Relaxed surfaces of MgHf3B8 (Pmmm)

Miller indices refer to the conventional cell with roughly a = 3.1 Å, b = 5.4 Å, c = 7.0 Å. A slab's termination, or an adsorbate's site, needn't be the most stable one. Unless it was free, the lattice is the bulk crystal's, which may come from another functional.

A (001) slab (32 B, 12 Hf and 4 Mg atoms), relaxed in r2SCAN:
48
Lattice="3.1234 0 0 0 10.8136 0 0 0 28.9816" pbc="T T F"
Mg 0 10.777 7.579
Hf 1.562 2.697 7.666
B 1.562 4.512 9.245
B 1.562 0.891 9.293
B 0 1.798 9.298
B 0 3.623 9.253
B 1.562 6.31 9.308
B 0 7.195 9.313
B 0 9.004 9.261
B 1.562 9.89 9.262
Hf 0 0.006 10.997
Hf 1.562 2.715 11.028
Hf 0 5.415 10.966
Hf 1.562 8.109 10.957
B 1.562 0.903 12.744
B 1.562 4.518 12.734
B 1.562 6.313 12.726
B 0 7.209 12.729
B 0 9.02 12.735
B 1.562 9.916 12.728
B 0 1.798 12.761
B 0 3.617 12.755
Mg 0 0.006 14.493
Hf 1.562 2.71 14.498
Mg 0 5.413 14.488
Hf 1.562 8.117 14.483
B 0 3.614 16.247
B 1.562 6.31 16.237
B 0 7.205 16.221
B 0 9.024 16.227
B 1.562 9.925 16.247
B 1.562 0.906 16.256
B 0 1.802 16.252
B 1.562 4.509 16.253
Hf 0 0.008 18.015
Hf 1.562 2.702 18.025
Hf 0 5.413 17.985
Hf 1.562 8.122 17.953
B 1.562 0.903 19.674
B 0 1.788 19.669
B 0 3.597 19.72
B 1.562 4.483 19.719
B 1.562 6.297 19.689
B 0 7.205 19.683
B 0 9.03 19.728
B 1.562 9.918 19.737
Hf 1.562 8.103 21.315
Mg 0 5.371 21.403

A (001) slab (16 B, 6 Hf and 2 Mg atoms), relaxed in r2SCAN with the first 12 atoms held:
24
Lattice="3.1234 0 0 0 5.4068 0 0 0 27.2303" pbc="T T F"
Hf 0 0 10.995
Hf 1.562 2.703 10.995
B 1.562 0.898 12.738
B 0 1.796 12.739
B 0 3.61 12.739
B 1.562 4.509 12.738
Mg 0 0 14.491
Hf 1.562 2.703 14.491
B 1.562 0.898 16.243
B 0 1.796 16.242
B 0 3.61 16.242
B 1.562 4.509 16.243
Mg 0 0 7.451
Hf 1.562 2.703 7.556
B 1.562 0.906 9.237
B 0 1.798 9.241
B 0 3.609 9.241
B 1.562 4.501 9.237
Hf 1.562 2.703 18.013
Hf 0 0 18.056
B 1.562 0.911 19.632
B 0 1.812 19.644
B 0 3.595 19.644
B 1.562 4.495 19.632

A (011) slab (24 B, 9 Hf and 3 Mg atoms), relaxed in r2SCAN with the first 12 atoms held:
36
Lattice="3.1234 0 0 0 8.8377 0 0 0 26.4101" pbc="T T F"
B 0 4.131 11.789
B 1.562 8.551 11.777
Hf 1.562 2.197 12.139
Mg 0 6.616 12.139
B 0 0.262 12.488
B 1.562 4.68 12.5
B 0 1.372 13.923
B 1.562 5.779 13.921
Hf 0 3.851 14.277
Hf 1.562 8.27 14.277
B 1.562 1.923 14.633
B 0 6.329 14.631
B 0 0.688 7.648
B 1.562 5.249 7.658
Mg 0 3.299 7.773
Hf 1.562 7.734 7.845
B 0 5.776 8.131
B 1.562 1.293 8.216
B 1.562 2.449 9.643
B 0 6.907 9.641
Hf 0 0.546 10.03
Hf 1.562 4.961 10.002
B 0 3.012 10.35
B 1.562 7.469 10.316
B 1.562 3.029 16.058
B 0 7.419 16.101
Mg 0 1.078 16.35
Hf 1.562 5.492 16.379
B 0 3.573 16.769
B 1.562 7.942 16.803
B 0 4.715 18.243
B 1.562 0.294 18.295
Hf 1.562 2.744 18.515
Hf 0 7.158 18.566
B 0 0.904 18.709
B 1.562 5.341 18.778

A (112) slab (40 B, 15 Hf and 5 Mg atoms), relaxed in r2SCAN:
60
Lattice="6.2442 0 0 -3.1194 8.8391 0 0 0 24.2782" pbc="T T F"
B 0 2.031 7.639
B -1.565 6.524 7.647
B 1.564 6.473 7.639
B 3.124 2.01 7.719
Mg 4.673 3.874 7.762
Hf 0.007 8.283 7.843
Hf 3.11 8.316 7.847
Hf 1.536 3.877 7.865
B 1.569 1.433 8.128
B 4.68 1.408 8.142
B 0 5.878 8.191
B 3.117 5.877 8.204
B 1.555 0.252 9.614
B 4.677 0.26 9.619
B -0.005 4.707 9.637
B 3.121 4.724 9.641
Hf -0.016 2.232 10.025
Hf -1.57 6.623 10.028
Hf 1.559 6.633 10.042
Mg 3.113 2.206 10.068
B 1.565 4.148 10.336
B -0.004 8.551 10.322
B 3.124 8.558 10.321
B 4.673 4.158 10.36
B 1.563 3.039 11.78
B 4.674 3.049 11.785
B -0.008 7.472 11.788
B 3.122 7.473 11.776
Mg 1.557 0.564 12.139
Hf 4.679 0.564 12.139
Hf -0.003 4.983 12.139
Hf 3.119 4.983 12.139
B 0.002 2.494 12.49
B 3.117 2.493 12.503
B -1.568 6.927 12.498
B 1.564 6.917 12.493
B -1.57 5.819 13.942
B 1.566 5.808 13.918
B -0.002 1.416 13.957
B 3.115 1.408 13.957
Hf 1.565 3.343 14.25
Hf 4.68 3.334 14.236
Mg 3.126 7.761 14.21
Hf 0.011 7.735 14.253
B 3.118 5.243 14.637
B -0.001 5.26 14.641
B 1.559 0.876 14.664
B 4.681 0.867 14.659
B -0.005 4.088 16.088
B 3.122 4.09 16.075
B 1.558 8.558 16.136
B -1.574 8.534 16.151
Hf -0.012 1.683 16.435
Hf 3.129 1.65 16.431
Hf -1.541 6.089 16.413
Mg 1.565 6.093 16.516
B 1.56 3.442 16.632
B 4.675 3.493 16.639
B -0.006 7.936 16.639
B 3.115 7.956 16.559

A (012) slab (32 B, 12 Hf and 4 Mg atoms), relaxed in r2SCAN with the first 20 atoms held:
48
Lattice="3.1234 0 0 0 12.8766 0 0 0 27.2224" pbc="T T F"
Hf 0 2.643 11.412
Mg 0 9.081 11.412
B 0 0.187 11.901
B 0 6.622 11.907
B 1.562 0.943 12.388
B 1.562 7.376 12.396
Hf 1.562 4.913 12.879
Hf 1.562 11.352 12.879
B 1.562 2.451 13.363
B 1.562 8.884 13.371
B 0 3.205 13.852
B 0 9.639 13.858
Mg 0 0.745 14.347
Hf 0 7.184 14.347
B 0 4.728 14.837
B 0 11.162 14.843
B 1.562 5.483 15.323
B 1.562 11.916 15.331
Hf 1.562 3.016 15.815
Hf 1.562 9.454 15.815
B 1.562 12.586 7.738
B 0 0.463 8.091
Hf 0 10.985 8.422
Mg 0 4.415 8.507
B 0 2.038 8.985
B 0 8.52 9.158
B 1.562 9.221 9.36
B 1.562 2.797 9.463
Hf 1.562 6.831 9.935
Hf 1.562 0.409 9.97
B 1.562 10.815 10.382
B 1.562 4.309 10.467
B 0 5.092 10.923
B 0 11.53 10.885
B 1.562 0.547 16.333
B 1.562 6.975 16.314
B 0 1.297 16.799
B 0 7.744 16.78
Hf 0 11.696 17.25
Mg 0 5.23 17.47
B 0 2.828 17.846
B 0 9.278 17.774
B 1.562 3.458 18.143
B 1.562 10.026 18.274
Hf 1.562 7.668 18.646
Hf 1.562 1.081 18.789
B 1.562 11.599 19.15
B 0 12.341 19.49

A (102) slab (40 B, 15 Hf and 5 Mg atoms), relaxed in r2SCAN with the first 24 atoms held:
60
Lattice="5.4068 0 0 0 9.3752 0 0 0 25.4862" pbc="T T F"
Hf 2.703 2.091 10.997
B 1.796 4.437 10.999
B 3.61 4.437 10.999
Hf 2.703 6.779 10.997
B 1.796 9.12 10.994
B 3.61 9.12 10.994
Mg 0 1.05 12.161
B 0.898 3.398 12.164
B 4.509 3.398 12.164
Hf 0 5.738 12.161
B 0.898 8.078 12.158
B 4.509 8.078 12.158
Hf 2.703 0.01 13.326
B 1.796 2.356 13.328
B 3.61 2.356 13.328
Hf 2.703 4.697 13.326
B 1.796 7.038 13.323
B 3.61 7.038 13.323
B 0.898 1.316 14.493
B 4.509 1.316 14.493
Hf 0 3.657 14.49
B 0.898 5.997 14.487
B 4.509 5.997 14.487
Mg 0 8.344 14.49
Hf 0 0.56 7.545
Mg 0 5.262 7.538
B 0.801 2.915 7.736
B 4.605 2.915 7.736
B 0.833 7.686 7.659
B 4.574 7.686 7.659
B 1.827 1.809 8.614
B 3.58 1.809 8.614
Hf 2.703 8.832 8.645
Hf 2.703 4.161 8.665
B 1.801 6.558 8.657
B 3.606 6.558 8.657
B 0.9 0.788 9.828
B 4.507 0.788 9.828
Mg 0 3.123 9.926
B 0.901 5.521 9.859
B 4.506 5.521 9.859
Hf 0 7.825 9.92
Hf 2.703 2.608 15.574
B 1.796 4.952 15.644
B 3.611 4.952 15.644
Hf 2.703 7.292 15.592
B 1.807 0.262 15.664
B 3.6 0.262 15.664
B 0.913 3.899 16.834
B 4.494 3.899 16.834
Hf 0 1.609 16.892
B 0.887 8.65 16.924
B 4.52 8.65 16.924
Mg 0 6.314 16.97
B 1.868 2.813 17.831
B 3.539 2.813 17.831
B 1.89 7.555 17.843
B 3.516 7.555 17.843
Hf 2.703 0.477 17.927
Hf 2.703 5.155 17.889
